Relaxed structures: LaScO3/La0.5Bi0.5ScO3 on GdScO3(001)

Each layer is strained to the substrate's lattice, and an alloy is one ordered cell. In a superlattice, the layers' middles were held while the interfaces relaxed.

Bulk La0.5Bi0.5ScO3, strained in its (001) plane, started from a⁻a⁻c⁻ tilts (La0.5Bi0.5ScO3), relaxed in r2SCAN:
{"group": "P2/c", "cell": {"a": 5.601, "b": 5.601, "c": 8.243, "beta": 91.31}, "sites": [["Bi", "2f", 0.5, 0.0032, 0.25], ["La", "2e", 0, 0.4955, 0.25], ["O", "2e", 0, 0.0851, 0.75], ["O", "2f", 0.5, 0.4026, 0.75], ["O", "4g", 0.2013, 0.3004, 0.0429], ["O", "4g", 0.2949, 0.2054, 0.4465], ["Sc", "2a", 0, 0, 0], ["Sc", "2b", 0.5, 0.5, 0]]}

A superlattice of the two layers (6 Bi, 18 La, 72 O and 24 Sc atoms), relaxed in r2SCAN:
120
Lattice="5.601 0 0 0 5.601 0 0 0 49.5259" pbc="T T T"
Sc 0.009 0.015 0.013
O 3.874 1.073 0.344
O 4.505 3.888 0.473
Bi 5.544 2.628 2.046
O 0.511 0.155 2.067
O 2.193 2.938 2.061
La 2.854 5.387 2.062
O 4.493 3.904 3.6
O 3.86 1.074 3.774
Sc 0 0 4.121
Sc 2.799 2.801 4.12
O 1.736 4.526 4.469
O 1.105 1.699 4.635
La 2.751 0.215 6.183
O 3.404 2.687 6.182
Bi 0.06 2.982 6.183
O 5.093 5.429 6.182
O 1.105 1.699 7.732
O 1.738 4.526 7.903
Sc 0 0 8.244
Sc 2.8 2.8 8.244
O 3.863 1.075 8.585
O 4.496 3.902 8.755
O 0.507 0.175 10.305
Bi 5.544 2.617 10.305
O 2.197 2.915 10.305
La 2.851 5.387 10.305
O 4.496 3.902 11.854
O 3.863 1.075 12.025
Sc 0 0 12.366
Sc 2.8 2.8 12.366
O 1.738 4.526 12.706
O 1.105 1.699 12.877
La 2.75 0.214 14.427
O 3.404 2.686 14.427
Bi 0.057 2.984 14.427
O 5.094 5.426 14.427
O 1.105 1.698 15.976
O 1.737 4.524 16.146
Sc 0.002 0.001 16.489
Sc 2.8 2.8 16.489
O 3.865 1.077 16.83
O 4.496 3.903 17
Bi 5.54 2.618 18.55
La 2.852 5.386 18.549
O 0.509 0.174 18.55
O 2.197 2.914 18.551
O 4.496 3.904 20.097
O 3.866 1.077 20.264
Sc 0.002 0.001 20.612
Sc 2.802 2.801 20.613
O 1.744 4.529 20.958
O 1.108 1.698 21.134
La 2.748 0.214 22.672
O 3.409 2.665 22.672
Bi 0.058 2.974 22.688
O 5.091 5.447 22.666
O 1.097 1.714 24.261
O 1.729 4.53 24.391
Sc 2.812 2.817 24.746
Sc 5.594 5.587 24.722
O 3.927 1.134 25.151
O 4.457 3.949 25.204
O 0.517 0.16 26.794
La 5.537 2.585 26.813
O 2.283 2.916 26.799
La 2.859 5.39 26.801
O 3.945 1.14 28.448
O 4.461 3.939 28.445
Sc 0 0.001 28.867
Sc 2.801 2.799 28.869
O 1.142 1.662 29.3
O 1.661 4.464 29.286
La 2.739 0.211 30.932
O 3.319 2.661 30.935
La 0.061 3.012 30.935
O 5.082 5.46 30.934
O 1.139 1.665 32.574
O 1.662 4.465 32.574
Sc 0 0 33
Sc 2.8 2.8 33
O 3.939 1.136 33.425
O 4.462 3.936 33.425
O 0.519 0.14 35.065
La 5.54 2.589 35.065
O 2.281 2.94 35.065
La 2.862 5.389 35.065
O 3.939 1.136 36.706
O 4.462 3.936 36.706
Sc 0 0 37.131
Sc 2.8 2.8 37.131
O 1.139 1.665 37.557
O 1.662 4.465 37.557
La 2.739 0.212 39.197
O 3.32 2.661 39.197
La 0.061 3.012 39.197
O 5.082 5.461 39.197
O 1.139 1.665 40.837
O 1.662 4.465 40.837
Sc 0 0.001 41.263
Sc 2.801 2.801 41.262
O 3.94 1.137 41.689
O 4.462 3.937 41.688
O 0.519 0.142 43.328
La 5.541 2.59 43.327
O 2.282 2.941 43.327
La 2.863 5.391 43.33
O 3.941 1.138 44.976
O 4.461 3.939 44.963
Sc 0.002 0 45.394
Sc 2.801 2.803 45.392
O 1.141 1.665 45.816
O 1.659 4.464 45.811
La 0.064 3.017 47.448
La 2.744 0.212 47.46
O 3.318 2.686 47.462
O 5.085 5.442 47.467
O 1.144 1.654 49.058
O 1.676 4.469 49.108
Sc 2.789 2.785 49.515
